Relaxed structures from a DFT study of interstitial N at the 30° Shockley partial in Si (Fd-3m)

They can include metastable forms and reference structures, such as a clean host or a free molecule. Learned potentials proposed many of the starting structures, and made any amorphous part.

The defect in the dipole's cell (NSi576, charge -1), relaxed in r2SCAN:
577
Lattice="20.5541 -18.8822 0.9265 19.5229 18.8822 -0.7957 0 0 15.3992" pbc="T T T"
Si 11.986 6.646 -0.254
Si 11.989 9.024 -0.299
Si 27.567 9.816 -0.28
Si 25.393 6.647 -0.197
Si 25.366 9.001 -0.197
Si 14.225 9.817 -0.194
Si 14.243 12.188 -0.176
Si 16.551 3.533 -0.082
Si 23.237 3.515 -0.084
Si 16.498 5.89 -0.147
Si 23.179 5.869 -0.136
Si 18.724 6.666 -0.125
Si 18.703 9.024 -0.138
Si 20.928 9.803 -0.139
Si 20.935 12.16 -0.108
Si 23.155 12.944 -0.138
Si 16.489 12.955 -0.112
Si 23.19 15.301 -0.07
Si 21.024 2.735 -0.049
Si 16.542 15.315 -0.043
Si 18.79 16.105 -0.019
Si 12.38 -0.412 0.143
Si 18.919 -0.4 0.085
Si 14.551 0.389 0.072
Si 21.127 0.381 0.061
Si 23.487 -3.566 0.245
Si 19.045 -2.753 0.188
Si 12.419 -2.78 0.267
Si 25.697 -2.796 0.3
Si 28.083 -6.682 0.439
Si 10.285 -6.039 0.43
Si 10.281 -3.73 0.434
Si 8.046 -6.733 0.547
Si 30.327 -5.898 0.564
Si 30.334 -3.534 0.591
Si 5.874 -2.776 0.667
Si 5.954 -0.395 0.847
Si 32.591 -2.727 0.857
Si 3.79 0.407 0.937
Si 39.552 -0.41 1.061
Si 37.361 0.396 1.109
Si 4.066 2.761 1.162
Si 6.334 3.526 1.248
Si 32.811 -0.377 1.265
Si 6.378 5.89 1.328
Si 33.112 3.605 1.419
Si 33.13 5.943 1.466
Si 8.628 6.641 1.533
Si 30.906 2.853 1.621
Si 28.703 6.692 1.574
Si 28.686 9.035 1.611
Si 10.881 9.818 1.613
Si 9.187 -0.627 1.716
Si 10.951 2.694 1.686
Si 26.599 3.424 1.687
Si 26.529 5.811 1.682
Si 13.136 5.875 1.694
Si 15.351 9.034 1.743
Si 24.253 9.791 1.733
Si 24.367 2.717 1.832
Si 13.176 3.514 1.771
Si 19.842 5.878 1.808
Si 15.365 6.67 1.764
Si 22.062 6.657 1.788
Si 22.036 9.011 1.78
Si 17.585 9.81 1.785
Si 24.251 12.141 1.767
Si 17.599 12.17 1.815
Si 19.83 12.951 1.827
Si 17.68 2.744 1.865
Si 19.899 3.523 1.863
Si 19.88 15.308 1.898
Si 22.107 16.104 1.878
Si 15.596 -0.4 2.046
Si 22.258 -0.414 1.99
Si 28.826 -0.44 2.049
Si 11.246 0.367 2.04
Si 17.802 0.39 2.006
Si 24.462 0.366 1.957
Si 17.966 -16.116 2.085
Si 20.191 -15.322 2.074
Si 20.24 -12.965 2.149
Si 20.159 -3.543 2.13
Si 15.721 -2.755 2.133
Si 22.371 -2.766 2.145
Si 15.819 -12.161 2.196
Si 22.47 -12.183 2.171
Si 15.818 -9.812 2.225
Si 22.484 -9.824 2.205
Si 18.034 -9.03 2.194
Si 18.009 -6.678 2.185
Si 24.702 -6.689 2.244
Si 13.567 -5.909 2.241
Si 20.225 -5.897 2.181
Si 13.523 -3.555 2.193
Si 11.383 -9.074 2.336
Si 24.717 -9.049 2.259
Si 26.934 -5.908 2.333
Si 26.889 -3.548 2.258
Si 9.166 -2.887 2.325
Si 30.882 0.599 2.259
Si 29.201 -9.862 2.425
Si 11.371 -6.734 2.364
Si 29.126 -2.754 2.416
Si 31.452 -6.69 2.515
Si 6.938 -5.959 2.49
Si 6.957 -3.621 2.541
Si 33.696 -5.911 2.68
Si 7.258 0.363 2.696
Si 33.743 -3.544 2.757
Si 36.01 -2.776 2.826
Si 2.721 -0.409 2.854
Si 0.532 0.396 2.903
Si 36.29 -0.419 3.028
Si 34.123 0.38 3.109
Si 7.48 2.703 3.155
Si 34.202 2.761 3.291
Si 32.025 6.715 3.409
Si 9.75 3.43 3.545
Si 29.792 3.707 3.508
Si 9.755 5.82 3.492
Si 29.786 6.016 3.517
Si 11.991 6.64 3.597
Si 25.407 6.635 3.617
Si 11.994 9.018 3.563
Si 25.373 8.995 3.633
Si 27.58 9.803 3.561
Si 14.318 2.735 3.737
Si 27.655 2.751 3.681
Si 16.491 5.887 3.705
Si 23.186 5.872 3.705
Si 18.719 6.666 3.725
Si 18.701 9.024 3.712
Si 14.23 9.811 3.663
Si 20.927 9.804 3.708
Si 14.249 12.18 3.692
Si 20.939 12.162 3.74
Si 23.162 12.949 3.706
Si 16.492 12.952 3.748
Si 21.032 2.738 3.793
Si 16.543 3.528 3.77
Si 23.245 3.519 3.753
Si 16.546 15.311 3.825
Si 23.208 15.306 3.775
Si 18.786 16.103 3.841
Si 18.947 -0.397 3.927
Si 25.516 -0.412 3.931
Si 21.15 0.385 3.906
Si 27.686 0.391 3.883
Si 21.279 -16.117 3.991
Si 16.885 -15.316 4.033
Si 23.52 -15.324 4.022
Si 19.043 -2.751 4.04
Si 12.226 -0.429 4.05
Si 14.439 0.385 3.955
Si 16.917 -12.959 4.102
Si 23.577 -12.965 4.099
Si 19.137 -12.174 4.082
Si 19.144 -9.817 4.115
Si 21.367 -9.036 4.126
Si 21.346 -6.68 4.115
Si 16.898 -5.893 4.11
Si 16.839 -3.541 4.06
Si 23.515 -3.548 4.087
Si 12.412 -2.776 4.124
Si 25.737 -2.758 4.139
Si 25.819 -12.191 4.171
Si 12.506 -9.836 4.234
Si 25.844 -9.825 4.198
Si 14.71 -9.03 4.159
Si 14.689 -6.682 4.155
Si 23.572 -5.904 4.151
Si 28.084 -9.047 4.322
Si 28.09 -6.669 4.285
Si 10.241 -5.918 4.285
Si 10.222 -3.557 4.297
Si 8.042 -6.731 4.394
Si 30.333 -5.863 4.401
Si 30.345 -3.479 4.37
Si 5.913 -2.794 4.509
Si 6.135 -0.433 4.634
Si 32.629 -2.739 4.68
Si 3.929 0.388 4.74
Si 30.942 0.613 4.713
Si 39.503 -0.41 4.947
Si 32.994 -0.404 5.012
Si 37.314 0.395 5.005
Si 4.087 2.753 5.002
Si 6.349 3.518 5.081
Si 33.139 3.616 5.234
Si 6.388 5.886 5.17
Si 30.937 2.871 5.342
Si 33.142 5.953 5.308
Si 8.633 6.645 5.378
Si 28.691 6.731 5.473
Si 28.684 9.064 5.484
Si 10.877 9.837 5.46
Si 10.924 2.68 5.553
Si 13.161 3.501 5.627
Si 26.534 3.558 5.591
Si 13.126 5.869 5.553
Si 26.495 5.905 5.562
Si 15.36 6.663 5.618
Si 22.064 6.66 5.631
Si 15.35 9.028 5.601
Si 22.036 9.012 5.626
Si 17.586 9.805 5.638
Si 24.253 9.788 5.569
Si 24.247 12.138 5.613
Si 29 -0.362 5.692
Si 17.686 2.747 5.71
Si 24.341 2.745 5.695
Si 19.904 3.527 5.708
Si 19.845 5.881 5.653
Si 17.603 12.165 5.67
Si 19.835 12.948 5.677
Si 19.887 15.306 5.748
Si 22.118 16.102 5.723
Si 17.824 0.394 5.832
Si 24.434 0.392 5.84
Si 17.96 -16.116 5.943
Si 20.187 -15.319 5.93
Si 15.629 -0.401 5.854
Si 22.24 -0.403 5.862
Si 20.239 -12.961 6.001
Si 15.829 -12.153 6.04
Si 22.468 -12.173 6.024
Si 18.039 -9.024 6.045
Si 18.013 -6.672 6.038
Si 20.23 -5.891 6.034
Si 13.53 -3.555 6.043
Si 20.168 -3.536 5.976
Si 15.726 -2.754 5.978
Si 22.383 -2.756 5.988
Si 11.091 0.348 5.992
Si 15.823 -9.804 6.075
Si 22.489 -9.814 6.055
Si 24.722 -9.033 6.11
Si 24.716 -6.669 6.092
Si 13.573 -5.907 6.084
Si 26.916 -3.51 6.099
Si 11.386 -9.065 6.161
Si 11.376 -6.729 6.165
Si 26.951 -5.879 6.18
Si 29.153 -2.688 6.195
Si 29.202 -9.854 6.274
Si 6.933 -5.963 6.343
Si 9.14 -2.875 6.303
Si 31.443 -6.665 6.369
Si 6.939 -3.625 6.419
Si 33.688 -5.9 6.539
Si 33.728 -3.533 6.622
Si 35.992 -2.768 6.684
Si 2.787 -0.41 6.651
Si 0.598 0.396 6.711
Si 7.092 0.393 6.651
Si 36.18 -0.403 6.915
Si 9.142 -0.623 6.961
Si 33.983 0.424 7.005
Si 7.45 2.723 7.026
Si 34.171 2.788 7.143
Si 29.845 3.581 7.324
Si 9.747 5.832 7.346
Si 32.033 6.727 7.252
Si 9.734 3.443 7.401
Si 29.828 5.932 7.352
Si 11.983 6.658 7.448
Si 11.982 9.042 7.42
Si 27.564 9.829 7.416
Si 27.656 2.796 7.503
Si 25.373 6.691 7.487
Si 25.356 9.032 7.492
Si 14.225 9.819 7.515
Si 14.241 12.189 7.548
Si 27.846 0.456 7.573
Si 14.334 2.737 7.583
Si 21.019 2.742 7.648
Si 16.554 3.534 7.619
Si 23.226 3.532 7.614
Si 16.5 5.89 7.556
Si 23.17 5.884 7.561
Si 18.728 6.667 7.576
Si 18.705 9.024 7.565
Si 20.931 9.802 7.561
Si 20.936 12.159 7.594
Si 23.158 12.938 7.56
Si 16.488 12.955 7.596
Si 23.192 15.296 7.631
Si 25.639 -0.383 7.731
Si 16.54 15.314 7.676
Si 18.79 16.104 7.688
Si 21.296 -16.117 7.833
Si 12.38 -0.411 7.845
Si 18.913 -0.396 7.788
Si 14.551 0.39 7.775
Si 21.117 0.389 7.767
Si 16.871 -15.313 7.885
Si 23.534 -15.324 7.861
Si 23.586 -12.963 7.942
Si 19.137 -12.17 7.934
Si 16.841 -3.535 7.912
Si 23.528 -3.529 7.928
Si 19.049 -2.749 7.891
Si 16.915 -12.955 7.953
Si 25.827 -12.191 8.014
Si 19.149 -9.813 7.965
Si 25.849 -9.821 8.045
Si 14.709 -9.027 8.009
Si 21.373 -9.029 7.977
Si 14.683 -6.679 8.007
Si 21.36 -6.67 7.964
Si 16.894 -5.888 7.962
Si 23.587 -5.888 8.001
Si 12.419 -2.778 7.967
Si 25.749 -2.732 7.975
Si 12.495 -9.811 8.082
Si 28.091 -6.652 8.137
Si 10.286 -6.034 8.129
Si 10.281 -3.726 8.133
Si 28.086 -9.035 8.17
Si 8.045 -6.724 8.244
Si 30.316 -3.441 8.201
Si 30.326 -5.83 8.256
Si 5.875 -2.778 8.367
Si 32.591 -2.71 8.539
Si 5.953 -0.396 8.548
Si 3.789 0.407 8.638
Si 39.571 -0.411 8.755
Si 37.388 0.398 8.798
Si 32.867 -0.364 8.931
Si 4.067 2.763 8.863
Si 6.335 3.531 8.947
Si 6.38 5.897 9.028
Si 33.128 3.627 9.102
Si 33.142 5.962 9.158
Si 8.628 6.655 9.232
Si 30.912 2.92 9.278
Si 28.7 6.734 9.278
Si 28.687 9.066 9.313
Si 10.863 9.884 9.312
Si 9.186 -0.626 9.417
Si 10.951 2.694 9.387
Si 26.533 3.596 9.419
Si 13.135 5.882 9.395
Si 26.495 5.932 9.394
Si 15.351 9.036 9.449
Si 24.255 9.791 9.442
Si 28.839 -0.331 9.532
Si 24.353 2.751 9.535
Si 13.175 3.518 9.47
Si 19.844 5.88 9.51
Si 15.366 6.673 9.466
Si 22.062 6.66 9.494
Si 22.037 9.013 9.483
Si 17.586 9.811 9.488
Si 24.252 12.141 9.471
Si 17.598 12.171 9.521
Si 19.831 12.951 9.53
Si 24.487 0.397 9.645
Si 17.682 2.745 9.567
Si 19.901 3.526 9.567
Si 19.88 15.309 9.603
Si 22.109 16.101 9.581
Si 15.598 -0.399 9.748
Si 22.28 -0.394 9.679
Si 11.245 0.367 9.741
Si 17.803 0.393 9.711
Si 17.975 -16.113 9.781
Si 20.198 -15.317 9.771
Si 20.246 -12.959 9.847
Si 20.185 -3.53 9.825
Si 15.724 -2.752 9.834
Si 22.404 -2.747 9.838
Si 30.932 0.66 9.818
Si 22.475 -12.175 9.87
Si 15.83 -12.147 9.892
Si 15.827 -9.799 9.923
Si 22.493 -9.815 9.904
Si 18.043 -9.02 9.892
Si 18.02 -6.667 9.883
Si 24.722 -6.67 9.943
Si 13.57 -5.902 9.941
Si 20.238 -5.885 9.88
Si 13.526 -3.55 9.893
Si 26.896 -3.517 9.933
Si 11.388 -9.058 10.036
Si 24.724 -9.033 9.958
Si 26.953 -5.88 10.041
Si 9.167 -2.886 10.026
Si 29.087 -2.641 10.018
Si 29.201 -9.842 10.125
Si 11.375 -6.723 10.064
Si 6.94 -5.96 10.193
Si 6.958 -3.622 10.243
Si 31.405 -6.605 10.258
Si 33.669 -5.885 10.388
Si 7.257 0.364 10.397
Si 33.688 -3.517 10.479
Si 35.979 -2.767 10.533
Si 2.719 -0.411 10.557
Si 0.53 0.397 10.607
Si 36.324 -0.417 10.712
Si 34.178 0.404 10.777
Si 7.479 2.705 10.854
Si 34.214 2.781 10.977
Si 32.036 6.728 11.104
Si 9.749 3.434 11.243
Si 29.805 3.741 11.188
Si 9.753 5.827 11.188
Si 29.795 6.042 11.209
Si 27.641 2.848 11.328
Si 11.986 6.659 11.29
Si 11.981 9.042 11.253
Si 27.582 9.805 11.273
Si 27.688 0.521 11.368
Si 14.319 2.736 11.435
Si 16.493 5.886 11.406
Si 23.186 5.876 11.415
Si 18.721 6.665 11.428
Si 25.401 6.657 11.359
Si 18.703 9.023 11.413
Si 25.371 9.01 11.357
Si 14.221 9.825 11.361
Si 20.929 9.804 11.412
Si 14.234 12.197 11.39
Si 20.941 12.162 11.442
Si 23.165 12.945 11.412
Si 16.481 12.959 11.448
Si 21.034 2.739 11.499
Si 16.545 3.527 11.471
Si 23.245 3.522 11.468
Si 16.529 15.32 11.525
Si 23.212 15.304 11.477
Si 18.775 16.106 11.541
Si 18.961 -0.395 11.625
Si 25.566 -0.389 11.603
Si 21.167 0.387 11.604
Si 21.278 -16.117 11.691
Si 16.895 -15.303 11.725
Si 23.52 -15.322 11.721
Si 19.056 -2.748 11.736
Si 14.439 0.386 11.655
Si 23.579 -12.963 11.798
Si 16.926 -12.947 11.799
Si 19.145 -12.165 11.78
Si 19.152 -9.808 11.814
Si 21.375 -9.027 11.824
Si 21.36 -6.669 11.813
Si 16.904 -5.889 11.808
Si 23.587 -5.888 11.85
Si 16.848 -3.537 11.757
Si 23.547 -3.527 11.788
Si 12.413 -2.775 11.825
Si 25.777 -2.738 11.841
Si 12.226 -0.429 11.75
Si 25.82 -12.184 11.869
Si 12.512 -9.826 11.931
Si 25.85 -9.816 11.896
Si 14.717 -9.022 11.858
Si 14.694 -6.675 11.853
Si 28.085 -9.018 12.017
Si 28.126 -6.639 11.987
Si 10.243 -5.917 11.988
Si 10.222 -3.556 11.998
Si 8.044 -6.73 12.1
Si 30.307 -5.674 12.139
Si 30.159 -3.022 12.136
Si 5.915 -2.795 12.21
Si 31.105 0.745 12.209
Si 6.133 -0.433 12.335
Si 32.554 -2.649 12.385
Si 3.926 0.389 12.442
Si 29.275 -0.536 12.646
Si 33.063 -0.356 12.681
Si 39.492 -0.407 12.653
Si 37.3 0.399 12.712
Si 4.085 2.753 12.702
Si 6.348 3.519 12.78
Si 33.169 3.652 12.925
Si 6.387 5.888 12.867
Si 30.977 2.919 13.013
Si 33.162 5.977 13.005
Si 8.632 6.651 13.074
Si 13.124 5.872 13.244
Si 28.702 6.707 13.183
Si 28.688 9.047 13.191
Si 10.873 9.852 13.158
Si 10.923 2.68 13.251
Si 13.159 3.504 13.322
Si 26.57 3.497 13.315
Si 26.514 5.861 13.282
Si 15.358 6.665 13.314
Si 22.065 6.656 13.339
Si 15.348 9.03 13.292
Si 22.037 9.01 13.331
Si 17.584 9.807 13.335
Si 24.254 9.787 13.29
Si 24.248 12.137 13.324
Si 17.687 2.745 13.412
Si 24.359 2.729 13.399
Si 19.904 3.524 13.413
Si 19.846 5.879 13.356
Si 17.602 12.167 13.363
Si 19.834 12.95 13.374
Si 19.887 15.308 13.442
Si 22.117 16.104 13.42
Si 17.829 0.392 13.529
Si 24.47 0.376 13.531
Si 17.953 -16.114 13.642
Si 20.181 -15.32 13.629
Si 15.633 -0.401 13.551
Si 22.265 -0.405 13.556
Si 20.236 -12.963 13.7
Si 22.465 -12.178 13.722
Si 15.843 -12.135 13.739
Si 18.045 -9.016 13.744
Si 18.017 -6.667 13.736
Si 20.234 -5.889 13.731
Si 13.531 -3.557 13.742
Si 20.175 -3.535 13.674
Si 15.729 -2.755 13.674
Si 22.392 -2.758 13.686
Si 11.091 0.348 13.69
Si 15.832 -9.792 13.774
Si 22.484 -9.821 13.754
Si 24.716 -9.045 13.808
Si 24.709 -6.686 13.792
Si 13.573 -5.91 13.784
Si 26.869 -3.568 13.835
Si 11.387 -9.072 13.863
Si 11.377 -6.735 13.867
Si 26.945 -5.917 13.879
Si 29.202 -9.848 13.965
Si 31.418 -6.651 14.031
Si 6.933 -5.963 14.048
Si 9.141 -2.876 14.004
Si 6.94 -3.626 14.121
Si 33.661 -5.884 14.231
Si 29.03 -2.666 14.185
Si 33.684 -3.51 14.3
N 28.813 -0.902 14.295
Si 7.093 0.392 14.35
Si 35.962 -2.76 14.38
Si 2.779 -0.408 14.353
Si 0.587 0.396 14.416
Si 36.146 -0.394 14.625
Si 9.142 -0.623 14.66
Si 33.944 0.445 14.728
Si 7.45 2.722 14.724
Si 34.16 2.801 14.849
Si 29.863 3.487 15.028
Si 9.746 5.83 15.041
Si 32.025 6.699 14.953
Si 27.733 2.531 15.145
Si 9.733 3.442 15.098
Si 29.828 5.862 15.055
Si 14.331 2.736 15.28
Si 27.875 0.102 15.389
Si 21.289 -16.118 15.534
Si 25.595 -0.452 15.462
Si 16.865 -15.313 15.588
Si 23.529 -15.327 15.561
Si 23.581 -12.968 15.642
Si 19.132 -12.176 15.634
Si 16.837 -3.539 15.609
Si 16.911 -12.957 15.654
Si 25.823 -12.2 15.714
Si 19.143 -9.82 15.665
Si 25.843 -9.833 15.744
Si 14.703 -9.039 15.709
Si 21.365 -9.042 15.676
Si 14.679 -6.688 15.707
Si 21.344 -6.688 15.664
Si 16.89 -5.894 15.66
Si 23.567 -5.917 15.7
Si 12.489 -9.833 15.783
Si 28.082 -9.058 15.871
